Relaxed structures from a DFT study of an adatom of Ni on free-standing monolayer 1T-PtSe2

They can include metastable forms and reference structures, such as a clean host or a free molecule. Learned potentials proposed many of the starting structures, and made any amorphous part.

A slab (NiPt25Se50, charge -2), relaxed in r2SCAN+rVV10:
76
Lattice="18.4222 0 0 -9.2111 15.9541 0 0 0 19" pbc="T T F"
Se 1.886 1.089 7.95
Se 12.82 1.149 8.048
Se 16.438 1.402 7.967
Se 7.405 10.528 8.048
Se 3.703 10.62 8.047
Se 9.433 13.535 7.966
Se 1.838 13.851 8.047
Se 5.586 13.861 7.981
Se 5.489 1.05 8.113
Se 9.176 1.079 8.107
Se 3.654 4.229 8.113
Se 7.343 4.239 8.129
Se 1.825 7.432 8.134
Se 5.522 7.407 8.107
Se -0.005 10.633 8.122
Se -1.863 13.819 8.134
Se -0.05 4.283 8.205
Se 11.015 4.28 8.151
Se 14.695 4.337 8.171
Se 9.214 7.399 8.151
Se 12.887 7.44 8.198
Se -1.853 7.455 8.212
Se -3.682 10.622 8.212
Se 11.103 10.558 8.171
Se -5.527 13.769 8.205
Pt 9.021 15.844 8.47
Pt 14.742 0.088 9.289
Pt 7.447 12.723 9.289
Pt 3.726 12.788 9.322
Pt 11.048 0.014 9.396
Pt 1.782 3.156 9.449
Pt 5.485 3.167 9.446
Pt 3.668 6.361 9.441
Pt 1.864 9.586 9.419
Pt 5.536 9.561 9.396
Pt 0.023 12.776 9.419
Pt -5.587 15.92 9.449
Pt -1.868 15.95 9.441
Pt 9.179 3.185 9.459
Pt 12.872 3.212 9.461
Pt -3.69 6.412 9.547
Pt 0.003 6.401 9.519
Pt 7.347 6.356 9.459
Pt 11.04 6.374 9.508
Pt 9.218 9.542 9.46
Pt -5.503 9.553 9.547
Pt -1.818 9.586 9.514
Pt -3.667 12.756 9.519
Pt -1.877 3.273 9.554
Pt -7.315 12.692 9.554
Se 7.599 15.024 10.306
Se 5.561 11.742 10.644
Se 3.738 14.899 10.644
Se 3.694 8.52 10.744
Se 1.906 11.737 10.699
Se 0.015 14.893 10.744
Se 3.609 2.084 10.75
Se 7.331 2.11 10.772
Se 11.035 2.11 10.762
Se 14.704 2.114 10.754
Se 1.855 5.304 10.793
Se 5.493 5.294 10.772
Se 9.178 5.299 10.805
Se 12.884 5.314 10.84
Se 7.345 8.502 10.762
Se 11.045 8.501 10.84
Se 0.054 8.553 10.813
Se -1.777 11.724 10.812
Se 9.183 11.677 10.754
Se -3.69 14.908 10.793
Se -1.839 5.411 10.911
Se -3.642 8.533 10.884
Se -5.445 11.657 10.911
Ni 0.303 0.174 10.993
Se -0.018 2.379 11.05
Se -7.159 14.749 11.05

A slab (NiPt25Se50, charge -2), relaxed in rev-vdW-DF2:
76
Lattice="18.5935 0 0 -9.2967 16.1024 0 0 0 19" pbc="T T F"
Se 1.915 1.106 7.938
Se 12.94 1.16 8.047
Se 16.594 1.417 7.961
Se 7.474 10.626 8.047
Se 9.524 13.663 7.961
Se 5.642 13.992 7.986
Se 5.538 1.059 8.116
Se 9.26 1.089 8.11
Se 3.686 4.267 8.116
Se 7.411 4.279 8.131
Se 1.843 7.502 8.137
Se 5.573 7.475 8.11
Se -0.003 10.733 8.126
Se 3.739 10.721 8.051
Se -1.878 13.948 8.137
Se 1.857 13.98 8.051
Se -0.049 4.324 8.205
Se 11.116 4.321 8.151
Se 14.835 4.375 8.169
Se -1.868 7.524 8.212
Se 9.3 7.466 8.151
Se 13.008 7.51 8.197
Se -3.714 10.723 8.212
Se 11.206 10.66 8.169
Se -5.577 13.898 8.205
Pt 9.115 15.998 8.444
Pt 14.882 0.093 9.289
Pt 7.522 12.842 9.289
Pt 3.764 12.908 9.327
Pt 11.152 0.014 9.399
Pt 1.799 3.184 9.449
Pt 5.536 3.196 9.449
Pt 3.703 6.42 9.445
Pt 1.883 9.676 9.424
Pt 5.588 9.651 9.399
Pt 0.025 12.895 9.424
Pt -5.639 16.069 9.449
Pt -1.885 16.099 9.445
Pt 9.264 3.215 9.462
Pt 12.994 3.242 9.461
Pt 7.417 6.416 9.463
Pt 11.144 6.434 9.51
Pt -3.723 6.472 9.547
Pt 0.004 6.461 9.522
Pt -5.554 9.642 9.547
Pt 9.305 9.632 9.461
Pt -1.834 9.676 9.516
Pt -3.699 12.875 9.522
Pt -1.893 3.305 9.557
Pt -7.381 12.811 9.557
Se 7.687 15.173 10.291
Se 5.619 11.853 10.645
Se 3.778 15.042 10.645
Se 3.73 8.6 10.749
Se 1.926 11.847 10.706
Se 0.016 15.033 10.749
Se 3.639 2.101 10.755
Se 7.399 2.131 10.777
Se 11.14 2.132 10.765
Se 14.842 2.137 10.758
Se 5.545 5.342 10.777
Se 9.266 5.349 10.809
Se 1.871 5.352 10.798
Se 13.006 5.365 10.842
Se 0.054 8.631 10.817
Se 7.416 8.582 10.765
Se 11.149 8.581 10.842
Se -1.795 11.833 10.817
Se 9.272 11.786 10.759
Se -3.726 15.047 10.798
Se -1.855 5.46 10.914
Se -3.677 8.612 10.886
Se -5.496 11.766 10.914
Ni 0.327 0.189 11.001
Se -0.018 2.411 11.062
Se -7.218 14.882 11.062
